Relaxed structures from a DFT study of randomly placed Al atoms on Zr sites in ZrN (Fm-3m); 2.9 per 100 lattice sites, or 6% of the Zr sites

They can include metastable forms, forms that only their symmetry keeps from distorting, and reference structures, such as a clean host or a free molecule. Many lattices were held, and may come from another functional. Learned potentials proposed many of the starting structures, and made any amorphous part.

A periodic cell (6 Al, 104 N and 98 Zr atoms), relaxed in PBEsol with the lattice free:
208
Lattice="6.8023 -9.0703 6.809 -11.3279 -6.7901 0.0077 4.5417 -6.7948 -11.3448" pbc="T T T"
N -4.519 -15.714 -9.065
N -6.648 -13.573 -9.066
Al -4.52 -13.589 -9.068
N -2.401 -13.594 -9.066
Zr 0.003 -13.598 -9.059
N -4.532 -11.461 -9.072
Zr -2.273 -11.323 -9.076
N 0.01 -11.331 -9.06
Zr 2.284 -11.313 -9.066
N -2.26 -9.058 -9.065
Zr 0.008 -9.055 -9.061
N 2.279 -9.047 -9.06
Zr 4.552 -9.043 -9.066
Zr 2.273 -6.783 -9.071
N -4.525 -13.596 -6.94
Al -2.207 -18.165 -6.793
N -0.106 -18.231 -6.793
N -2.242 -16.005 -6.796
Zr -4.507 -15.866 -6.79
Zr -0.003 -15.856 -6.799
N 2.262 -15.863 -6.797
Zr -2.255 -13.594 -6.797
N 0.01 -13.599 -6.799
Zr 2.272 -13.591 -6.792
N 4.556 -13.584 -6.804
Zr 6.818 -13.577 -6.807
N -6.788 -11.329 -6.812
Zr -4.523 -11.331 -6.816
N -2.257 -11.333 -6.806
Zr 0.011 -11.342 -6.792
N 2.283 -11.318 -6.798
Zr 4.544 -11.312 -6.801
N 6.968 -11.334 -6.806
N -4.52 -9.055 -6.814
Zr -2.247 -9.058 -6.801
Zr 2.28 -9.052 -6.804
N 4.547 -9.054 -6.805
N 0.016 -8.925 -6.801
Al 0.013 -6.795 -6.802
N 2.136 -6.798 -6.806
Zr 4.55 -6.801 -6.814
Zr 2.273 -4.54 -6.819
N 0.011 -20.385 -4.656
N -2.247 -18.125 -4.664
N 0.011 -6.798 -4.673
Zr 0.009 -22.637 -4.519
Zr 2.265 -20.385 -4.525
Zr 0.01 -18.13 -4.521
N 2.265 -18.126 -4.532
Zr 4.528 -18.124 -4.519
N 6.801 -18.122 -4.526
N -4.517 -15.858 -4.527
Zr -2.253 -15.866 -4.538
Zr 2.27 -15.87 -4.518
N 4.546 -15.858 -4.529
Zr 6.818 -15.858 -4.537
N 9.079 -15.848 -4.536
Zr -4.525 -13.6 -4.533
N -2.263 -13.599 -4.531
Zr 0.005 -13.598 -4.535
N 2.281 -13.597 -4.524
Zr 4.551 -13.594 -4.525
N 6.819 -13.594 -4.541
Zr 9.088 -13.594 -4.527
Zr -6.793 -11.33 -4.543
N -4.52 -11.333 -4.534
Zr -2.25 -11.333 -4.542
N 0.017 -11.331 -4.531
Zr 2.28 -11.324 -4.525
N 4.551 -11.327 -4.536
Zr 6.824 -11.328 -4.542
N -6.785 -9.057 -4.541
Zr -4.519 -9.06 -4.547
N -2.254 -9.069 -4.534
Zr 0.015 -9.065 -4.536
Zr 4.547 -9.062 -4.539
N -4.527 -6.795 -4.542
Zr -2.253 -6.801 -4.543
Zr 2.277 -6.8 -4.542
N 4.543 -6.802 -4.539
Zr 0.007 -4.533 -4.542
N 2.268 -4.537 -4.542
N 0.005 -15.864 -4.4
N 2.281 -9.061 -4.399
Zr 0.016 -20.393 -2.267
Zr -2.241 -18.132 -2.265
Zr 2.262 -18.117 -2.273
N 0.011 -17.988 -2.267
Zr -4.51 -15.867 -2.266
N -2.124 -15.87 -2.265
Al 0.004 -15.863 -2.269
N 2.135 -15.865 -2.263
Zr 4.547 -15.864 -2.258
N 0.014 -13.742 -2.265
N -4.524 -13.605 -2.261
Zr -2.249 -13.606 -2.271
Zr 2.271 -13.613 -2.261
N 4.544 -13.6 -2.262
Zr 6.819 -13.594 -2.268
N 9.079 -13.598 -2.268
N -6.793 -11.327 -2.258
Zr -4.518 -11.339 -2.256
N -2.246 -11.326 -2.263
Zr 0.023 -11.318 -2.271
Zr 4.539 -11.331 -2.272
N 6.813 -11.331 -2.267
N 2.277 -11.194 -2.266
N -9.065 -9.052 -2.258
Zr -6.805 -9.052 -2.26
N -4.518 -9.062 -2.262
Zr -2.248 -9.059 -2.271
N 0.15 -9.065 -2.272
Al 2.279 -9.061 -2.27
N 4.416 -9.071 -2.269
N 2.271 -6.937 -2.27
N -6.803 -6.791 -2.267
Zr -4.53 -6.791 -2.268
N -2.258 -6.794 -2.271
Zr 0.014 -6.805 -2.271
Zr 4.534 -6.812 -2.271
Zr -2.255 -4.529 -2.27
N 0.005 -4.53 -2.271
Zr 2.265 -4.526 -2.263
Zr 0.002 -2.265 -2.271
N 6.812 -15.861 -2.124
N 0.017 -15.863 -0.136
N 2.279 -9.065 -0.141
N -2.256 -18.13 -0.001
Zr 0.011 -18.13 -0.015
N -4.52 -15.865 -0.001
Zr -2.256 -15.859 0.004
Zr 2.271 -15.86 -0.009
N 4.683 -15.868 0.003
N 6.81 -13.74 -0.001
Zr -4.527 -13.604 0.01
N -2.258 -13.597 0.006
Zr 0.014 -13.598 -0.001
N 2.276 -13.602 -0.005
Zr 4.541 -13.612 -0.001
Zr -6.794 -11.329 0.015
N -4.525 -11.336 0.011
Zr -2.261 -11.339 0.011
N 0.008 -11.33 -0.005
Zr 2.279 -11.338 -0.007
N 4.548 -11.336 -0.003
Zr 6.81 -11.319 0.002
Zr -9.055 -9.055 0.014
N -6.797 -9.063 0.017
Zr -4.536 -9.063 0.023
N -2.26 -9.069 0.002
Zr 0.017 -9.067 -0.008
Zr 4.543 -9.061 0.006
Zr -6.81 -6.794 0.011
N -4.535 -6.792 0.008
Zr -2.266 -6.797 -0.004
N 0.005 -6.795 -0.011
Zr 2.279 -6.792 0.006
N 4.541 -6.799 -0.003
N -6.811 -4.527 0.001
Zr -4.547 -4.522 0.014
N -2.269 -4.521 0.006
Zr 0.01 -4.521 0.005
N 2.272 -4.525 0.003
N 0.007 -2.251 0.006
Zr -2.266 -2.242 0.011
N -9.071 -6.788 0.14
Zr -2.252 -18.132 2.278
Zr -4.528 -15.85 2.278
N -2.26 -15.862 2.285
Zr 0.007 -15.861 2.283
Zr -2.273 -13.592 2.282
N 0 -13.597 2.279
Zr 2.272 -13.6 2.256
N 4.541 -13.593 2.268
Zr -4.541 -11.325 2.282
N -2.27 -11.332 2.288
Zr -0.001 -11.33 2.264
N 2.264 -11.32 2.271
Zr 4.536 -11.321 2.269
N 6.805 -11.336 2.267
Zr -6.798 -9.064 2.293
N -4.536 -9.062 2.294
Zr -2.27 -9.068 2.277
N 0.004 -9.06 2.272
N 4.538 -9.057 2.283
Zr 2.276 -9.049 2.277
N -2.269 -6.795 2.275
Zr 0.02 -6.79 2.267
N 2.277 -6.79 2.276
Zr 4.532 -6.794 2.269
N 0.009 -4.52 2.277
Zr 2.28 -4.542 2.275
N -4.533 -13.59 2.416
N -6.794 -11.324 2.42
Zr -2.277 -15.844 4.543
Al -4.572 -13.551 4.549
N -2.424 -13.588 4.55
Zr -0.011 -13.601 4.55
N 2.257 -13.595 4.54
N -0.016 -11.336 4.544
Zr 2.267 -11.324 4.546
N 4.533 -11.315 4.546
Zr 4.547 -9.058 4.546
N 2.276 -9.049 4.54
N 4.656 -6.681 4.544
N -4.537 -15.702 4.554
Zr -2.282 -11.338 4.56
Zr -0.003 -9.064 4.551

A periodic cell (6 Al, 104 N and 98 Zr atoms), relaxed in PBEsol with the lattice free:
208
Lattice="-11.3206 0.0022 -6.7792 -4.5456 9.0694 9.0651 4.5456 9.0753 -9.0709" pbc="T T T"
N -6.783 9.069 -13.589
Zr -4.515 9.072 -13.588
N -6.781 6.809 -11.321
Zr -4.516 6.802 -11.319
Zr -6.798 9.079 -11.312
N -4.518 9.068 -11.321
Zr -2.25 9.075 -11.324
N -6.795 11.348 -11.315
Zr -4.526 11.333 -11.319
N -9.05 9.086 -11.153
N 0.018 9.074 -11.187
Zr -9.049 4.535 -9.053
N -6.791 4.537 -9.072
Zr -6.791 6.816 -9.057
N -4.515 6.818 -9.063
Zr -2.245 6.812 -9.065
N -6.91 9.076 -9.053
Zr -4.524 9.079 -9.061
N -2.124 9.073 -9.063
Al 0.015 9.072 -9.062
N 2.137 9.074 -9.056
N -4.525 11.336 -9.055
Zr -2.253 11.339 -9.06
N -6.804 13.611 -9.053
N -9.047 6.963 -9.044
Al -9.049 9.104 -9.017
Zr -6.799 11.34 -9.048
Zr -9.06 13.622 -9.045
N -9.053 11.231 -8.922
N 0.01 9.073 -6.933
N -9.052 9.18 -6.91
N -11.322 2.27 -6.772
Zr -9.059 2.273 -6.79
N -6.795 2.273 -6.793
N -9.057 4.538 -6.793
Zr -6.796 4.54 -6.8
N -4.519 4.537 -6.794
Zr -2.245 4.543 -6.79
N -11.315 6.806 -6.781
Zr -9.053 6.8 -6.791
N -6.792 6.808 -6.796
Zr -4.524 6.812 -6.8
N -2.248 6.812 -6.801
Zr 0.026 6.814 -6.791
N 2.281 6.816 -6.806
Zr -6.783 9.075 -6.794
N -4.521 9.078 -6.804
Zr -2.251 9.082 -6.797
Zr 2.262 9.077 -6.796
Al -9.056 11.222 -6.836
N -6.939 11.344 -6.797
Zr -4.517 11.343 -6.792
N -2.259 11.341 -6.793
Zr 0.012 11.338 -6.783
N 2.266 11.339 -6.792
N -11.163 11.351 -6.798
Zr -11.306 13.611 -6.786
Zr -6.814 13.606 -6.799
N -4.533 13.611 -6.789
Zr -2.253 13.602 -6.792
N -9.059 13.655 -6.802
N -11.172 15.871 -6.786
Al -9.059 15.899 -6.785
N -6.937 15.87 -6.789
N -9.055 11.333 -4.705
N -9.058 15.874 -4.677
Zr -11.339 2.26 -4.508
N -9.065 2.264 -4.527
Zr -6.791 2.258 -4.526
N -4.516 2.264 -4.525
N -11.332 4.542 -4.507
Zr -9.062 4.535 -4.532
N -6.793 4.537 -4.521
Zr -4.523 4.533 -4.516
N -2.253 4.533 -4.522
Zr 0.022 4.544 -4.535
Zr -11.332 6.82 -4.51
N -9.065 6.808 -4.524
Zr -6.796 6.815 -4.533
N -4.52 6.808 -4.528
Zr -2.244 6.809 -4.533
N 0.014 6.816 -4.529
Zr 2.272 6.833 -4.535
N -11.32 9.081 -4.52
Zr -9.059 9.077 -4.523
N -6.796 9.077 -4.529
Zr -4.522 9.081 -4.542
N -2.248 9.076 -4.523
Zr 0.027 9.072 -4.525
Zr -11.311 11.345 -4.538
Zr -6.807 11.34 -4.543
N -4.524 11.346 -4.533
Zr -2.244 11.346 -4.524
Zr 2.259 11.338 -4.535
N 0.009 11.477 -4.524
N -11.316 13.607 -4.533
Zr -9.06 13.603 -4.548
N -6.793 13.608 -4.534
Zr -4.537 13.613 -4.533
N -2.125 13.609 -4.528
Al 0.005 13.614 -4.523
N 2.127 13.61 -4.518
Zr -11.322 15.872 -4.53
Zr -6.797 15.877 -4.529
N -4.527 15.875 -4.533
N 0.015 13.607 -2.4
N -6.797 2.264 -2.257
Zr -4.528 2.266 -2.251
N -2.263 2.263 -2.251
Zr 0.014 2.26 -2.271
N -9.076 4.537 -2.253
N -4.527 4.535 -2.25
Zr -2.257 4.532 -2.259
N 0.01 4.537 -2.269
N -11.34 6.798 -2.252
Zr -9.077 6.817 -2.256
N -6.796 6.796 -2.259
Zr -4.526 6.802 -2.252
N -2.256 6.808 -2.26
Zr 0.022 6.822 -2.275
Zr -11.337 9.076 -2.254
N -9.067 9.083 -2.267
Zr -6.805 9.076 -2.271
N -4.52 9.073 -2.263
Zr -2.249 9.083 -2.266
N 0.142 9.081 -2.275
Al -13.588 11.343 -2.256
N -11.461 11.345 -2.262
Zr -9.059 11.341 -2.265
N -6.795 11.345 -2.265
Zr -4.519 11.348 -2.264
N -2.252 11.345 -2.26
Zr 0.013 11.338 -2.266
N -13.587 13.471 -2.252
Zr -11.329 13.607 -2.27
N -9.065 13.603 -2.276
Zr -6.802 13.613 -2.271
N -4.524 13.614 -2.26
Zr -2.24 13.609 -2.262
N -6.791 15.882 -2.261
Zr -4.526 15.877 -2.268
N -2.258 15.88 -2.255
Zr 0.016 15.878 -2.271
Zr -11.348 4.536 -2.234
Zr -6.793 4.527 -2.241
N -13.595 11.344 -0.123
N -4.539 2.134 0.017
Zr -2.272 2.254 0.015
Zr -9.08 4.523 0.022
N -6.802 4.537 0.016
Zr -4.536 4.534 0.004
N -2.273 4.536 0.011
Zr -0.002 4.532 -0.003
Zr -11.355 6.799 0.018
N -9.073 6.8 0.019
Zr -6.797 6.799 0.013
N -4.533 6.792 0.016
Zr -2.265 6.813 0.013
Zr -13.608 9.065 0.01
N -11.341 9.074 0.008
Zr -9.072 9.071 0.002
N -6.796 9.075 0.005
Zr -4.514 9.072 0.016
N -2.259 9.082 0
Zr -0.002 9.082 -0.014
Zr -11.341 11.342 0.001
N -9.066 11.341 -0.002
Zr -6.797 11.346 0.002
N -4.519 11.347 0.007
Zr -2.253 11.349 -0.007
Zr -9.068 13.618 -0.01
N -6.788 13.609 0
Zr -4.51 13.608 0.007
N -2.248 13.606 -0.003
Zr -2.267 15.879 0.004
N -4.523 16.02 0.004
Zr 0.003 18.136 -0.01
N -13.604 6.791 0.168
Zr -2.289 4.531 2.294
Zr -9.066 6.803 2.285
N -6.809 6.797 2.281
Zr -4.536 6.803 2.289
N -2.277 6.801 2.28
N -13.61 8.938 2.281
Zr -11.345 9.066 2.275
N -9.073 9.067 2.276
Zr -6.804 9.069 2.283
N -4.533 9.075 2.286
Zr -2.265 9.077 2.274
Zr -9.074 11.332 2.272
N -6.792 11.341 2.276
Zr -4.519 11.34 2.277
N -4.524 13.608 2.268
Zr -2.256 13.615 2.26
N -4.544 4.536 2.408
N -2.265 11.343 2.394
N -4.539 6.652 4.542
Zr -2.285 6.801 4.541
N -11.339 9.064 4.541
Zr -9.069 9.064 4.541
N -6.803 9.074 4.546
Zr -4.529 9.072 4.549
N -2.271 9.221 4.528
Zr -6.803 11.331 4.544
N -4.398 11.338 4.535
Zr -6.796 6.805 4.551
Zr -6.805 9.067 6.813
N -4.541 9.068 6.805

A periodic cell (6 Al, 104 N and 98 Zr atoms), relaxed in PBEsol with the lattice free:
208
Lattice="-0.001 -9.0687 9.0664 -4.5521 9.0838 9.082 -13.5948 -2.2563 -2.2543" pbc="T T T"
N -13.596 -2.254 0.009
Zr -11.316 -2.242 0.019
N -9.061 -2.24 0.022
Zr -6.803 -2.247 0.019
Zr -9.063 0.014 0.018
N -6.809 0.015 0.152
N -13.604 -4.531 2.283
Zr -11.326 -4.529 2.294
N -8.899 -4.519 2.297
Zr -13.595 -2.264 2.281
N -6.799 -2.272 2.276
Zr -4.548 -2.277 2.266
N -2.28 -2.278 2.268
Zr -0.016 -2.272 2.267
N -11.321 -2.244 2.29
Zr -9.045 -2.249 2.29
N -13.597 0.016 2.279
Zr -11.319 0.031 2.277
N -8.902 0.026 2.269
N -4.706 -0.006 2.26
Zr -2.277 -0.011 2.263
Al -6.801 0.065 2.269
N -6.818 2.156 2.264
N -15.865 2.278 2.286
N -2.268 2.261 2.26
N -6.8 -4.532 4.396
N -6.804 0.004 4.387
N -13.596 -6.792 4.55
N -2.276 -4.674 4.525
Zr -9.049 -4.526 4.545
Zr -4.546 -4.549 4.53
Zr -0.001 -4.541 4.538
Zr -6.801 -2.276 4.532
N -4.537 -2.278 4.526
Zr -2.279 -2.265 4.523
N -15.865 0.012 4.547
Zr -9.06 0.009 4.533
Zr -4.538 -0.007 4.523
N -2.268 -0.004 4.528
Zr -11.326 2.291 4.539
N -9.067 2.283 4.536
Zr -6.806 2.284 4.523
N -4.542 2.269 4.534
Zr -2.281 2.264 4.528
Zr -11.317 -6.782 4.559
Zr -6.799 -6.793 4.557
Zr -13.576 -4.529 4.555
N -11.31 -4.522 4.558
N -13.59 -2.256 4.557
Zr -11.314 -2.263 4.556
N -9.058 -2.259 4.558
Zr -13.597 0.019 4.551
N -11.331 0.014 4.551
Zr -15.875 2.286 4.552
N -13.599 2.294 4.565
N -9.056 -6.771 4.699
N -2.279 -6.806 6.657
N -13.616 -9.05 6.807
Zr -11.324 -9.038 6.819
Zr -6.798 -9.04 6.797
N -9.05 -8.9 6.838
Zr -13.588 -6.787 6.811
N -11.182 -6.779 6.825
N -6.945 -6.786 6.814
Zr -4.547 -6.802 6.789
Zr -0.002 -6.799 6.798
N -13.604 -4.524 6.821
Zr -11.327 -4.525 6.823
Zr -6.8 -4.537 6.815
N -4.542 -4.54 6.798
Zr -2.286 -4.546 6.787
Zr -13.588 -2.26 6.831
N -11.315 -2.258 6.823
Zr -9.062 -2.268 6.807
N -6.819 -2.27 6.802
Zr -4.558 -2.278 6.795
N -2.269 -2.27 6.793
Zr -15.877 0.022 6.828
N -13.603 0.024 6.829
Zr -11.326 0.009 6.825
N -9.065 -0.01 6.819
Zr -6.812 -0.004 6.821
N -4.551 -0.003 6.803
Zr -2.281 -0.002 6.791
N -15.883 2.291 6.828
Zr -13.606 2.298 6.839
N -11.345 2.29 6.821
Zr -9.078 2.272 6.813
N -6.811 2.266 6.809
Zr -4.542 2.271 6.807
Zr -6.825 4.549 6.804
N -4.549 4.548 6.809
Zr -15.871 4.567 6.836
N -13.601 4.574 6.839
Zr -11.342 4.56 6.807
N -9.087 4.55 6.808
Zr -13.607 6.834 6.836
Al -9.06 -6.734 6.872
N -9.059 -4.623 6.944
N -9.065 -6.661 8.983
Zr -4.553 -9.06 9.064
N -2.281 -9.067 9.057
Zr -0.005 -9.059 9.065
Zr -13.584 -9.046 9.072
N -11.319 -9.044 9.085
N -13.599 -6.78 9.075
Zr -11.322 -6.776 9.087
Zr -6.799 -6.782 9.062
N -4.538 -6.799 9.055
Zr -2.287 -6.8 9.069
N -15.869 -4.514 9.083
Zr -13.59 -4.518 9.086
N -11.199 -4.516 9.087
Al -9.067 -4.525 9.076
N -6.941 -4.533 9.07
Zr -4.556 -4.538 9.058
N -2.274 -4.538 9.062
Zr -11.334 -2.256 9.092
Zr -6.811 -2.28 9.07
N -4.54 -2.27 9.065
Zr -2.275 -2.271 9.072
Zr -15.867 -2.247 9.096
N -13.603 -2.249 9.091
N -15.881 0.024 9.099
Zr -13.604 0.019 9.104
N -11.337 0.01 9.104
Zr -9.075 0.014 9.094
N -6.821 -0.004 9.073
Zr -4.558 0 9.073
N -2.277 0.007 9.073
Zr -15.88 2.291 9.109
N -13.616 2.301 9.106
Zr -11.341 2.278 9.113
N -9.079 2.268 9.078
Zr -6.827 2.267 9.083
N -4.559 2.276 9.077
Zr -9.091 4.537 9.093
N -6.822 4.537 9.079
Zr -4.562 4.542 9.089
N -15.885 4.565 9.109
Zr -13.607 4.576 9.115
N -9.095 6.812 9.077
Zr -6.835 6.817 9.084
N -4.562 6.814 9.075
N -9.073 -2.381 9.174
N -11.349 4.561 9.24
N -9.066 -4.422 11.214
Zr -13.574 -6.775 11.343
N -11.316 -6.775 11.346
Zr -9.07 -6.787 11.341
Zr -4.555 -6.795 11.323
Zr -15.877 -4.509 11.349
Zr -11.325 -4.522 11.343
Zr -6.813 -4.52 11.329
N -4.548 -4.527 11.322
Zr -2.279 -4.533 11.331
Al -9.073 -2.307 11.293
N -6.96 -2.268 11.33
Zr -4.557 -2.265 11.342
N -9.083 -0.137 11.337
Zr -6.83 0.005 11.341
N -4.548 0.002 11.34
N -13.601 -4.503 11.356
N -15.877 -2.238 11.363
Zr -13.607 -2.235 11.355
N -11.196 -2.247 11.354
Zr -15.861 0.034 11.368
N -13.601 0.029 11.373
Zr -11.331 0.017 11.364
N -15.876 2.291 11.371
Zr -13.607 2.295 11.366
Zr -9.088 2.281 11.355
Zr -4.575 2.273 11.351
N -11.348 2.416 11.375
Al -11.348 4.507 11.363
N -9.245 4.542 11.35
Zr -6.83 4.537 11.356
N -4.558 4.542 11.352
N -6.83 2.268 11.48
N -9.073 -2.262 13.466
N -15.873 -4.505 13.624
Zr -13.599 -4.504 13.626
N -11.336 -4.503 13.619
Zr -9.075 -4.512 13.607
N -6.821 -4.519 13.591
Zr -4.56 -4.523 13.59
Zr -6.821 -2.268 13.587
N -4.552 -2.255 13.607
Zr -15.875 -2.231 13.626
N -13.61 -2.232 13.633
Zr -11.332 -2.229 13.62
N -15.874 0.036 13.631
Zr -13.601 0.049 13.65
N -11.348 0.032 13.624
Zr -9.088 0.017 13.604
Zr -4.56 0.016 13.604
N -6.821 0.137 13.601
N -8.944 2.276 13.614
Al -6.833 2.279 13.61
N -4.697 2.28 13.616
N -15.878 -2.231 15.895
N -11.349 -2.236 15.896
Zr -9.09 -2.241 15.889
N -6.829 -2.25 15.868
Zr -4.558 -2.248 15.867
N -9.093 0.019 15.874
Zr -6.838 0.021 15.869
N -4.554 0.018 15.875
